Relaxed structures: Fm-3m Au(111) on P-3c1 Mg4Ta2O9(0001)

3 cells of Au(111) on 1 of Mg4Ta2O9(0001), with [11-2] along [11-20]; the film is strained by +2.0% and +2.0% in the plane and −2.7% along its normal. The learned potential PET-MAD placed the film on the substrate, for up to three pairs of terminations. DFT then relaxed up to 6 Å on each side of the interface, with the rest of the substrate held and the rest of the film rigid, and the same atoms of each slab alone.

The interface (Au15Mg12O27Ta6), relaxed in r2SCAN+rVV10:
60
Lattice="5.1353 0 0 -2.5676 4.4473 0 0 0 44.8" pbc="T T F"
Mg 0 2.961 6.751
O 1.677 0.121 7.139
O 4.188 1.387 7.136
O 1.836 2.927 7.139
Ta 2.567 4.443 7.969
Mg 2.567 1.479 8.501
O 0.747 1.298 9.455
O 3.316 3.148 9.457
O 1.068 4.444 9.455
Mg -0.001 2.964 10.324
Ta 0 0 10.95
O -0.748 1.55 11.769
O 1.6 3.025 11.769
O -0.851 4.32 11.769
Mg 2.568 1.482 12.722
Mg 0 2.965 13.173
O 3.419 0.127 14.127
O 0.968 1.423 14.127
O 3.316 2.897 14.127
Ta 0 0 14.936
Mg 2.568 1.482 15.605
O 1.486 0 16.438
O -0.743 1.287 16.438
O 1.825 3.161 16.438
Mg 0 2.965 17.27
Ta 0 0 17.939
O 0.748 1.55 18.749
O -1.6 3.025 18.749
O 0.851 4.32 18.749
Mg 2.568 1.482 19.702
Mg 0 2.965 20.153
O 1.716 0.127 21.106
O 4.167 1.423 21.106
O 1.819 2.897 21.106
Ta 0 0 21.919
Mg 2.568 1.482 22.57
O 0.744 1.301 23.422
O -1.812 3.152 23.422
O 1.07 4.441 23.422
Mg 0.001 2.965 24.397
Ta 0.001 0 24.899
O -0.739 1.513 25.738
O 1.628 3.05 25.737
O -0.886 4.331 25.738
Mg 2.568 1.482 26.261
Au -0.848 1.468 28.584
Au 1.7 2.954 28.586
Au -0.861 4.417 28.58
Au 0.864 1.478 30.887
Au -1.706 2.963 30.889
Au 0.861 4.447 30.887
Au 2.568 1.468 33.176
Au 0 2.95 33.176
Au 2.568 4.433 33.176
Au 4.281 1.464 35.477
Au 1.713 2.946 35.477
Au -0.854 4.429 35.477
Au 0.859 1.464 37.83
Au 3.427 2.947 37.83
Au 0.859 4.429 37.83

The strained slab of Fm-3m Au(111) alone (Au15), relaxed in r2SCAN+rVV10:
15
Lattice="5.1353 0 0 -2.5676 4.4473 0 0 0 22.4" pbc="T T F"
Au 4.278 1.449 6.576
Au 1.71 2.931 6.576
Au -0.857 4.414 6.575
Au 0.861 1.459 8.906
Au 3.428 2.942 8.906
Au 0.861 4.424 8.906
Au 2.576 1.464 11.201
Au 0.009 2.947 11.201
Au 2.576 4.429 11.201
Au 4.289 1.46 13.501
Au 1.722 2.943 13.501
Au -0.846 4.425 13.501
Au 0.867 1.461 15.854
Au 3.435 2.944 15.854
Au 0.867 4.426 15.854
